Relaxed surfaces of SnIn3O6 (Ia-3)

Miller indices refer to the conventional cell with roughly a = 10.2 Å. A slab's termination, or an adsorbate's site, needn't be the most stable one. Unless it was free, the lattice is the bulk crystal's, which may come from another functional.

A (111) slab (48 In, 96 O and 16 Sn atoms), relaxed in r2SCAN:
160
Lattice="14.475 0 0 7.2375 12.5358 0 0 0 25.2526" pbc="T T F"
O 14.595 1.904 7.31
O 8.827 11.48 7.31
O 20.003 11.687 7.31
O 3.729 1.767 7.655
O 7.07 2.217 7.722
O 11.08 2.346 7.655
O 9.021 5.014 7.722
O 5.623 5.305 7.722
O 6.903 8.423 7.655
Sn 7.318 0.046 7.774
O 12.594 5.022 7.808
Sn 3.618 6.175 7.774
Sn 10.776 6.315 7.774
O 18.304 8.396 7.808
O 12.527 11.653 7.808
Sn 0 0 8.124
In 9.065 2.945 8.093
In 5.255 3.213 8.093
In 7.393 6.378 8.093
In 11.193 0.285 8.24
In 1.887 2.7 8.24
In 8.632 9.551 8.24
In 12.982 3.025 8.308
In 19.839 9.731 8.308
In 10.604 12.316 8.308
In 14.152 6.108 8.583
In 16.585 9.202 8.583
In 12.689 9.762 8.583
O 15.934 7.125 8.773
O 12.679 7.71 8.773
O 14.813 10.237 8.773
O 9.248 0.825 8.886
O 3.328 4.115 8.886
O 9.137 7.597 8.886
O 14.873 4.001 9.181
O 10.504 10.191 9.181
O 18.048 10.88 9.181
O 1.608 0.816 9.317
O 12.964 0.985 9.317
O 7.14 10.735 9.317
O 5.683 3.2 10.221
O 8.862 3.321 10.221
O 7.168 6.014 10.221
O 6.961 0.129 10.318
O 10.882 5.964 10.318
O 3.869 6.443 10.318
O 12.595 3.462 10.672
O 19.655 9.176 10.672
O 11.176 12.433 10.672
O 14.156 6.189 10.771
O 16.513 9.165 10.771
O 12.757 9.718 10.771
In 8.786 1.184 10.94
In 3.87 4.335 10.94
In 9.057 7.016 10.94
In 16.328 6.988 10.93
In 12.363 7.437 10.93
In 14.734 10.646 10.93
Sn 7.238 4.179 11.247
Sn 14.489 4.172 11.219
Sn 10.844 10.438 11.219
Sn 18.093 10.462 11.219
In 5.463 1.275 11.31
In 10.64 4.093 11.31
In 5.61 7.168 11.31
In 2.08 0.849 11.36
In 12.7 1.377 11.36
In 6.933 10.31 11.36
O 14.819 2.127 11.695
O 8.908 11.175 11.695
O 19.698 11.77 11.695
O 16.404 4.903 11.764
O 10.52 8.414 11.764
O 16.502 11.754 11.764
O 10.588 1.9 11.949
O 3.589 2.416 11.949
O 7.536 8.219 11.949
O 7.269 2.292 12.221
O 5.588 5.095 12.221
O 8.856 5.15 12.221
O 12.857 7.386 13.032
O 16.125 7.441 13.032
O 14.443 10.244 13.032
O 14.177 4.316 13.303
O 18.124 10.12 13.303
O 11.125 10.636 13.303
O 5.211 0.781 13.489
O 11.193 4.122 13.489
O 5.309 7.632 13.489
O 2.014 0.766 13.557
O 12.805 1.361 13.557
O 6.894 10.408 13.557
In 14.78 2.226 13.892
In 16.102 5.368 13.942
In 11.073 8.442 13.942
In 9.013 11.159 13.892
In 16.25 11.261 13.942
In 19.632 11.687 13.892
Sn 3.62 2.074 14.033
Sn 10.869 2.098 14.033
Sn 7.224 8.364 14.033
Sn 14.475 8.357 14.006
In 6.978 1.889 14.323
In 9.35 5.099 14.323
In 5.385 5.548 14.323
In 12.656 5.519 14.313
In 17.842 8.201 14.313
In 12.927 11.351 14.313
O 8.956 2.818 14.482
O 5.2 3.371 14.482
O 7.557 6.347 14.482
O 10.537 0.102 14.58
O 2.058 3.359 14.58
O 9.118 9.074 14.58
O 17.844 6.093 14.935
O 10.83 6.572 14.935
O 14.751 12.406 14.935
O 14.545 6.521 15.032
O 12.85 9.215 15.032
O 16.03 9.335 15.032
O 14.573 1.801 15.936
O 8.748 11.551 15.936
O 20.104 11.72 15.936
O 3.664 1.656 16.071
O 11.209 2.345 16.071
O 6.84 8.535 16.071
O 12.576 4.939 16.366
O 18.385 8.421 16.366
O 12.465 11.711 16.366
O 6.9 2.299 16.479
O 9.034 4.826 16.479
O 5.779 5.411 16.479
In 9.024 2.774 16.67
In 5.128 3.334 16.67
In 7.561 6.428 16.67
In 11.109 0.22 16.945
In 1.873 2.805 16.945
In 8.73 9.511 16.945
In 13.081 2.984 17.013
In 19.825 9.836 17.013
In 10.519 12.251 17.013
Sn 0 0 17.128
In 14.32 6.158 17.159
In 16.457 9.323 17.159
In 12.648 9.591 17.159
O 9.185 0.882 17.445
O 3.409 4.14 17.445
O 9.118 7.514 17.445
Sn 10.936 6.221 17.479
Sn 18.094 6.361 17.479
O 16.09 7.231 17.53
O 12.692 7.522 17.53
O 14.643 10.319 17.53
Sn 14.394 12.49 17.479
O 14.81 4.113 17.597
O 10.632 10.189 17.597
O 17.983 10.769 17.597
O 1.709 0.848 17.943
O 12.886 1.056 17.943
O 7.118 10.631 17.943
